Relaxed structures from a DFT study of anatase TiO2 with 1 Ga for Ti and 1 Cl for O in 16 formula units; lowest arrangement found, stress-free

They can include metastable forms, forms that only their symmetry keeps from distorting, and reference structures, such as a clean host or a free molecule. Many lattices were held, and may come from another functional. Learned potentials proposed many of the starting structures, and made any amorphous part.

A crystal, started in the anatase structure (1 Cl, 1 Ga, 31 O and 15 Ti atoms), loosely relaxed in PBEsol with the lattice free:
48
Lattice="7.5283 -0.0014 -0.0159 -0.0014 7.634 -0.0015 -0.0198 -0.0018 9.6037" pbc="T T T"
Ti 7.49 0.024 0.027
Ti 3.781 3.855 0.008
Ti 7.5 3.86 0.028
Ti 3.799 0.025 0.062
O 3.759 1.927 0.412
O 7.521 1.931 0.404
O -0.002 5.746 0.406
O 3.756 5.746 0.4
O 3.858 3.832 1.94
O 0.059 0.03 1.981
O 3.728 0.03 2.024
O 7.451 3.835 1.989
Ti 3.787 1.949 2.377
Ti 7.515 1.925 2.352
Ti 3.775 5.711 2.392
Ti -0.002 5.757 2.4
O 5.653 1.86 2.802
O 1.877 2.036 2.799
O 1.89 5.645 2.759
O 5.656 5.828 2.778
O 3.8 2.259 4.35
O 3.838 5.434 4.333
O 7.508 5.861 4.344
O 0.001 1.846 4.391
Ga 1.838 5.592 4.731
Ti 5.596 1.973 4.817
Ti 1.79 2.182 4.751
Ti 5.64 5.745 4.796
Cl 2.595 0.023 4.966
O 5.534 0.044 5.218
O 5.836 3.844 5.24
O 1.707 3.869 5.3
O 1.819 1.921 6.737
O 5.585 1.945 6.785
O 1.816 5.79 6.84
O 5.598 5.764 6.785
Ti 5.595 0.036 7.172
Ti 5.639 3.857 7.177
Ti 1.853 3.772 7.282
Ti 1.841 7.561 7.354
O 7.48 0.069 7.615
O 3.736 3.842 7.599
O 7.493 3.836 7.647
O 3.759 0.064 7.689
O 5.629 0.004 9.236
O 1.858 3.812 9.222
O 5.619 3.835 9.189
O 1.853 7.62 9.226

A crystal, started in the anatase structure (1 Cl, 1 Ga, 31 O and 15 Ti atoms), relaxed in PBEsol with the lattice free:
48
Lattice="7.5137 -0.0084 -0.0248 -0.0084 7.6058 0.007 -0.0311 0.0088 9.7229" pbc="T T T"
Ti 3.774 3.757 0.006
Ti 7.482 3.762 0.018
Ti 7.459 7.596 0.043
Ti 3.788 7.598 0.064
O 3.776 1.88 0.44
O 7.474 1.886 0.435
O 3.756 5.688 0.394
O 7.499 5.687 0.385
O 0.059 0.005 2.003
O 3.878 3.764 1.952
O 7.406 3.769 1.992
O 3.708 7.601 2.035
Ti 3.804 5.665 2.347
Ti 7.475 5.69 2.343
Ti -0.003 1.894 2.444
Ti 3.762 1.905 2.435
O 1.887 5.567 2.656
O 5.646 5.803 2.778
O 5.636 1.802 2.884
O 1.874 1.998 2.879
O 3.843 5.357 4.297
O 7.491 5.701 4.326
O 3.765 2.13 4.431
O 0.013 1.85 4.463
Ga 1.86 5.426 4.524
Ti 5.634 5.653 4.831
Ti 5.595 1.892 4.883
Ti 1.817 2.138 4.91
Cl 2.446 7.462 5.118
O 5.78 3.772 5.317
O 5.539 7.579 5.29
O 1.769 3.87 5.437
O 1.805 1.826 6.791
O 5.572 5.682 6.838
O 5.563 1.871 6.854
O 1.788 5.744 7.223
Ti 5.603 3.788 7.272
Ti 5.561 7.584 7.268
Ti 1.827 3.971 7.427
Ti 1.813 0.021 7.505
O 7.44 0.022 7.736
O 3.719 3.753 7.726
O 3.742 0.019 7.801
O 7.459 3.729 7.754
O 5.595 3.808 9.287
O 5.596 7.591 9.346
O 1.836 0.074 9.373
O 1.839 3.776 9.375

A crystal, started in the anatase structure (1 Cl, 1 Ga, 31 O and 15 Ti atoms), relaxed in r2SCAN+rVV10 with the lattice free:
48
Lattice="7.5185 -0.0085 -0.0233 -0.0085 7.6204 0.0052 -0.0293 0.0065 9.6873" pbc="T T T"
Ti 3.778 3.763 0.006
Ti 7.485 3.768 0.024
Ti 7.464 7.607 0.04
Ti 3.788 7.608 0.066
O 3.776 1.882 0.435
O 7.481 1.888 0.432
O 3.759 5.699 0.39
O 7.501 5.698 0.382
O 3.898 3.772 1.948
O 0.078 0.003 2.003
O 7.395 3.779 1.994
O 3.694 7.613 2.035
Ti 3.804 5.669 2.345
Ti 7.483 5.702 2.344
Ti -0.003 1.895 2.434
Ti 3.763 1.909 2.426
O 1.888 5.554 2.647
O 5.648 5.825 2.77
O 5.639 1.793 2.868
O 1.875 2.03 2.858
O 3.839 5.354 4.295
O -0.016 5.727 4.346
O 3.769 2.147 4.422
O 0.015 1.841 4.452
Ga 1.863 5.43 4.514
Ti 5.639 5.663 4.814
Ti 5.602 1.895 4.864
Ti 1.821 2.147 4.895
Cl 2.429 7.48 5.058
O 5.797 3.778 5.29
O 5.535 7.592 5.266
O 1.749 3.875 5.41
O 1.815 1.833 6.776
O 5.569 1.875 6.834
O 5.58 5.691 6.82
Ti 5.612 3.793 7.244
O 1.796 5.754 7.18
Ti 5.567 7.596 7.239
Ti 1.83 3.979 7.398
Ti 1.822 0.018 7.468
O 7.449 0.02 7.702
O 7.468 3.738 7.723
O 3.723 3.763 7.689
O 3.746 0.015 7.766
O 1.839 0.068 9.336
O 1.842 3.783 9.347
O 5.601 3.808 9.256
O 5.601 7.605 9.319

A crystal, started in the anatase structure (1 Cl, 1 Ga, 31 O and 15 Ti atoms), relaxed in LDA with the lattice free:
48
Lattice="7.4599 -0.0081 -0.0237 -0.0081 7.5388 0.0072 -0.0297 0.0091 9.6187" pbc="T T T"
Ti 3.743 3.73 0.003
Ti 7.428 3.734 0.019
Ti 7.408 7.529 0.037
Ti 3.752 7.528 0.064
O 3.741 1.863 0.43
O 7.421 1.868 0.425
O 3.721 5.636 0.39
O 7.448 5.635 0.381
O 3.855 3.732 1.937
O 0.061 0.002 1.986
O 7.355 3.736 1.982
O 3.681 7.531 2.024
Ti 3.774 5.608 2.337
Ti 7.431 5.639 2.332
Ti -0.008 1.872 2.417
Ti 3.735 1.887 2.409
O 1.874 5.519 2.647
O 5.595 1.781 2.847
O 1.86 1.977 2.842
O 5.607 5.748 2.761
O 3.811 5.301 4.271
O -0.015 5.692 4.323
O 0.011 1.813 4.416
O 3.741 2.138 4.384
Ga 1.846 5.406 4.515
Ti 5.56 1.879 4.829
Ti 1.806 2.119 4.843
Ti 5.597 5.61 4.784
Cl 2.485 7.422 5.053
O 5.486 7.516 5.23
O 5.76 3.742 5.255
O 1.732 3.833 5.363
O 1.793 1.827 6.727
O 5.519 1.858 6.787
O 5.53 5.635 6.776
O 1.772 5.688 7.096
Ti 5.564 3.752 7.195
Ti 5.521 7.517 7.199
Ti 1.812 3.9 7.334
Ti 1.795 7.543 7.416
O 7.389 0.027 7.646
O 3.69 3.718 7.635
O 3.711 0.022 7.714
O 7.407 3.691 7.669
O 5.555 3.779 9.19
O 5.554 7.518 9.245
O 1.823 0.055 9.271
O 1.825 3.746 9.272
